Relaxed surfaces of Ho2O3 (C2/m)

Miller indices refer to the conventional cell with roughly a = 13.8 Å, b = 3.5 Å, c = 8.6 Å, beta = 100.3°. A slab's termination, or an adsorbate's site, needn't be the most stable one. Unless it was free, the lattice is the bulk crystal's, which may come from another functional.

A (20-1) slab (12 Ho and 18 O atoms), relaxed in r2SCAN:
30
Lattice="3.4576 0 0 1.7288 10.0041 0 0 0 25.8257" pbc="T T F"
O 3.458 7.881 7.737
O 3.458 1.201 7.768
Ho 1.729 9.019 8.377
Ho 1.729 2.197 8.589
O 1.729 4.553 8.66
Ho 3.458 5.936 8.848
O 1.729 0.095 9.95
O 1.729 7.339 9.896
O 3.458 2.77 10.196
O 3.458 5.464 11.118
Ho 1.729 4.04 11.274
Ho 3.458 0.911 11.405
Ho 3.458 7.748 11.421
O 1.729 8.919 12.24
O 1.729 1.904 12.356
O 1.729 4.348 13.469
O 3.458 7.337 13.586
Ho 3.458 5.34 14.421
Ho 1.729 8.508 14.404
Ho 1.729 2.212 14.552
O 3.458 0.787 14.708
O 3.458 3.482 15.63
O 1.729 6.157 15.876
O 3.458 8.917 15.93
Ho 3.458 0.316 16.977
O 1.729 1.699 17.165
Ho 1.729 4.055 17.237
Ho 3.458 7.237 17.449
O 3.458 5.051 18.058
O 1.729 8.375 18.089

A (401) slab (24 Ho and 36 O atoms), relaxed in r2SCAN:
60
Lattice="3.4576 0 0 -1.7288 19.5186 0 0 0 26.9596" pbc="T T F"
O 0 17.408 7.99
O 0 4.215 8.152
O 0 14.454 8.43
O 1.729 10.99 8.457
Ho 1.729 16.197 8.614
Ho 0 9.761 8.896
Ho 1.729 3.253 8.983
O 1.729 8.002 9
Ho 0 6.262 9.194
Ho 1.729 13.086 9.199
O 0 1.309 9.318
Ho 0 19.13 9.29
O 1.729 5.204 9.939
O 1.729 17.983 9.962
O 0 12.52 10.523
O 1.729 15.113 10.72
O 0 9.551 10.993
O 1.729 2.917 11.257
O 0 6.732 11.373
Ho 0 1.621 11.671
Ho 1.729 8.26 11.711
O 0 19.481 11.781
Ho 0 14.441 11.925
Ho 1.729 5.077 12.133
Ho 1.729 17.669 12.087
Ho 0 11.284 12.382
O 1.729 12.832 12.721
O 0 16.549 12.688
O 1.729 10.009 13.107
O 0 4.511 13.359
O 1.729 7.006 13.601
O 0 1.508 13.853
O 1.729 18.204 14.239
O 0 14.487 14.271
Ho 1.729 0.233 14.577
Ho 0 6.44 14.826
Ho 1.729 13.367 14.873
Ho 0 16.595 15.034
Ho 0 3.257 15.249
O 0 11.555 15.178
Ho 1.729 9.896 15.289
O 1.729 4.785 15.586
O 0 8.601 15.703
O 1.729 1.966 15.966
O 1.729 15.923 16.239
O 0 18.516 16.437
O 0 6.313 17.02
O 1.729 13.053 16.998
O 1.729 10.209 17.642
Ho 0 11.906 17.669
Ho 1.729 5.256 17.766
Ho 1.729 17.95 17.761
O 0 3.515 17.96
Ho 0 8.265 17.977
Ho 1.729 1.757 18.064
Ho 1.729 14.839 18.346
O 0 0.527 18.502
O 0 16.582 18.529
O 1.729 7.302 18.808
O 0 13.628 18.97
